Relaxed structures: Ru(0001) on Hf-ended SrHfO3(010) (orthorhombic perovskite structure)

The metal film is strained to fit the substrate, and the learned potential PET-MAD placed it. DFT then relaxed the substrate's upper half and the film's two nearest planes, with the rest of the film rigid.

The substrate's slab alone (12 Hf, 36 O and 12 Sr atoms), relaxed in r2SCAN+rVV10:
60
Lattice="5.7537 5.781 0 -11.5074 5.781 0 0 0 25.8735" pbc="T T F"
O -0.382 3.041 5.5
O -8.248 5.931 5.5
O -2.494 5.931 5.5
O 3.26 5.931 5.5
O -6.136 8.822 5.5
O -0.382 8.822 5.5
Sr -2.777 2.668 5.642
Sr -5.853 5.559 5.641
Sr -0.099 5.559 5.641
Sr -8.531 8.449 5.642
Sr -2.777 8.449 5.642
Sr -5.853 11.34 5.641
O -4.088 4.096 7.228
O 1.665 4.096 7.228
O -10.296 6.987 7.228
O -4.542 6.987 7.228
O 1.212 6.987 7.228
O -4.088 9.878 7.228
Hf 0.007 2.865 7.483
Hf -8.637 5.756 7.483
Hf -2.884 5.756 7.483
Hf 2.87 5.756 7.483
Hf -5.747 8.646 7.483
Hf 0.007 8.646 7.483
O -1.626 1.633 7.822
O -7.004 4.524 7.822
O -1.251 4.524 7.822
O 4.503 4.524 7.822
O -7.38 7.414 7.822
O -1.626 7.414 7.822
O -5.369 2.862 9.562
O 0.384 2.862 9.562
O -9.018 5.752 9.561
O -3.264 5.752 9.561
O 2.49 5.752 9.561
O -5.369 8.643 9.562
Sr -0.06 0.102 9.686
Sr -2.82 2.993 9.685
Sr 2.934 2.993 9.685
Sr -5.814 5.883 9.686
Sr -0.06 5.884 9.686
Sr -2.82 8.774 9.685
O -1.487 1.511 11.303
O -7.15 4.402 11.305
O -1.396 4.402 11.305
O 4.358 4.402 11.305
O -7.241 7.293 11.303
O -1.487 7.293 11.303
Hf -5.697 2.924 11.493
Hf 0.057 2.924 11.493
Hf -8.694 5.814 11.493
Hf -2.94 5.814 11.493
Hf 2.814 5.814 11.493
Hf -5.696 8.705 11.493
O 1.364 1.398 11.789
O -4.249 4.29 11.788
O 1.505 4.29 11.788
O -4.39 7.179 11.789
O 1.364 7.179 11.789
O -4.249 10.071 11.788

The strained film alone (60 Ru atoms), relaxed in r2SCAN+rVV10:
60
Lattice="5.7537 5.781 0 -11.5074 5.781 0 0 0 25.8735" pbc="T T F"
Ru 0.691 1.499 14.207
Ru -1.995 2.27 14.207
Ru -4.68 3.041 14.207
Ru 2.608 3.426 14.207
Ru -7.365 3.811 14.207
Ru -0.077 4.197 14.207
Ru -2.762 4.968 14.207
Ru 4.526 5.353 14.207
Ru -5.447 5.738 14.207
Ru 1.841 6.124 14.207
Ru -8.132 6.509 14.207
Ru -0.844 6.895 14.207
Ru -3.529 7.665 14.207
Ru -6.214 8.436 14.207
Ru -4.296 10.363 14.207
Ru -0.441 2.64 16.219
Ru -3.126 3.411 16.219
Ru -5.811 4.182 16.219
Ru 1.477 4.567 16.219
Ru -8.496 4.953 16.219
Ru -1.208 5.338 16.219
Ru -11.181 5.724 16.219
Ru -3.893 6.109 16.219
Ru 3.395 6.494 16.219
Ru -6.578 6.88 16.219
Ru 0.71 7.265 16.219
Ru -9.263 7.651 16.219
Ru -1.975 8.036 16.219
Ru -4.66 8.807 16.219
Ru -7.345 9.578 16.219
Ru 0.697 1.499 18.304
Ru -1.988 2.27 18.304
Ru -4.673 3.041 18.304
Ru 2.615 3.426 18.304
Ru -7.358 3.812 18.304
Ru -0.07 4.197 18.304
Ru -2.755 4.968 18.304
Ru 4.533 5.353 18.304
Ru -5.441 5.739 18.304
Ru 1.847 6.124 18.304
Ru -8.126 6.51 18.304
Ru -0.838 6.895 18.304
Ru -3.523 7.666 18.304
Ru -6.208 8.437 18.304
Ru -4.29 10.364 18.304
Ru -0.454 2.656 20.432
Ru -3.139 3.426 20.432
Ru -5.824 4.197 20.432
Ru 1.464 4.583 20.432
Ru -8.509 4.968 20.432
Ru -1.221 5.353 20.432
Ru -11.194 5.739 20.432
Ru -3.906 6.124 20.432
Ru 3.382 6.51 20.432
Ru -6.591 6.895 20.432
Ru 0.697 7.28 20.432
Ru -9.276 7.666 20.432
Ru -1.988 8.051 20.432
Ru -4.673 8.822 20.432
Ru -7.359 9.593 20.432
